Relaxed structures: In0.125Al0.5625Ga0.3125N/Al0.125Ga0.875N on GaN(10−10)

Each layer is strained to the substrate's lattice, and an alloy is one quasirandom cell.

A superlattice of the two layers (Al22Ga38In4N64), relaxed in r2SCAN:
128
Lattice="10.362 0 0 0 6.364 0 0 0 21.9473" pbc="T T T"
N 5.962 1.451 0.876
In 3.851 1.58 0.892
Ga 9.12 1.559 0.935
Al 3.829 4.787 0.938
Ga 9.121 4.79 0.928
N 5.727 4.924 0.885
N 0.744 1.586 0.98
N 0.705 4.779 0.974
In 6.498 3.214 1.847
N 8.612 3.178 1.85
Al 6.503 6.342 1.846
Al 1.287 3.201 1.881
N 3.193 3.303 1.915
N 3.136 6.244 1.881
Al 1.266 6.347 1.89
N 8.422 6.346 1.898
N 0.624 0.008 3.7
N 0.72 3.173 3.709
Al 3.815 3.197 3.695
Ga 9.124 3.174 3.704
N 5.865 6.323 3.658
Ga 3.869 6.354 3.67
Al 9.065 6.36 3.685
N 5.72 3.23 3.807
N 3.136 4.757 4.474
Al 1.299 1.582 4.594
N 3.217 1.614 4.608
Ga 6.434 1.605 4.6
N 8.426 1.557 4.572
Al 1.263 4.782 4.582
Al 6.497 4.762 4.585
N 8.422 4.796 4.562
N 0.72 1.595 6.409
Al 3.814 1.606 6.435
Ga 9.126 1.6 6.4
N 5.718 1.723 6.401
N 5.983 4.656 6.362
Ga 9.112 4.744 6.411
N 0.744 4.764 6.429
In 3.86 4.754 6.443
Al 1.283 0.02 7.346
Al 6.498 3.163 7.329
N 8.615 6.363 7.333
In 6.499 0.035 7.387
N 3.193 0.134 7.434
N 3.129 3.042 7.409
Al 1.26 3.16 7.357
N 8.423 3.159 7.364
N 5.855 3.142 9.133
N 0.723 0.003 9.171
Al 3.813 0.026 9.218
Ga 9.125 0.003 9.187
Ga 3.865 3.149 9.191
N 0.623 3.175 9.169
Al 9.06 3.168 9.153
N 5.716 0.038 9.352
N 8.379 1.619 10.031
N 8.438 4.736 10.028
Al 1.282 4.764 10.047
N 3.193 4.792 10.042
Al 1.28 1.596 10.062
N 3.178 1.567 10.103
Al 6.455 1.603 10.098
Ga 6.459 4.759 10.09
N 0.673 1.551 11.858
Ga 3.872 1.581 11.911
N 5.84 1.608 11.873
Ga 9.067 1.59 11.871
N 0.691 4.813 11.854
Ga 3.855 4.784 11.89
N 5.815 4.763 11.914
Ga 9.081 4.773 11.875
Al 1.293 0.002 12.78
Ga 6.457 0.005 12.801
Ga 1.286 3.18 12.773
N 3.236 3.183 12.798
Ga 6.473 3.181 12.812
N 8.435 3.183 12.791
N 8.416 6.362 12.784
N 3.201 0 12.852
N 0.666 0.002 14.573
Al 3.866 0.002 14.622
N 5.771 0.005 14.626
Ga 9.073 0.002 14.617
N 0.656 3.182 14.616
Ga 3.879 3.183 14.626
N 5.834 3.181 14.636
Ga 9.065 3.182 14.627
Ga 1.3 1.588 15.532
N 3.259 1.559 15.516
Ga 6.462 1.586 15.54
N 8.424 1.587 15.54
Ga 1.299 4.778 15.526
N 3.257 4.809 15.502
Ga 6.465 4.781 15.53
N 8.424 4.779 15.534
Ga 3.874 4.77 17.344
N 0.678 1.631 17.392
Ga 3.867 1.601 17.37
N 5.825 1.599 17.372
Ga 9.076 1.598 17.375
N 0.672 4.737 17.381
N 5.829 4.769 17.362
Ga 9.073 4.769 17.367
Ga 6.476 0 18.258
Al 1.298 3.19 18.285
N 3.205 3.204 18.295
Ga 6.464 3.186 18.293
N 8.416 3.185 18.293
Ga 1.289 6.361 18.283
N 3.236 6.352 18.253
N 8.435 6.363 18.28
N 5.837 0.003 20.074
N 0.666 3.199 20.078
Al 3.865 3.203 20.072
N 5.777 3.183 20.126
Ga 9.076 3.194 20.123
N 0.654 6.348 20.13
Ga 3.88 6.347 20.078
Ga 9.066 6.352 20.118
N 3.21 1.629 20.835
Ga 1.278 1.598 21.017
Ga 6.504 1.577 20.99
N 8.466 1.591 21.039
Ga 6.438 4.793 21.027
N 3.283 4.735 21.054
Ga 1.318 4.767 21.054
N 8.41 4.772 21.058
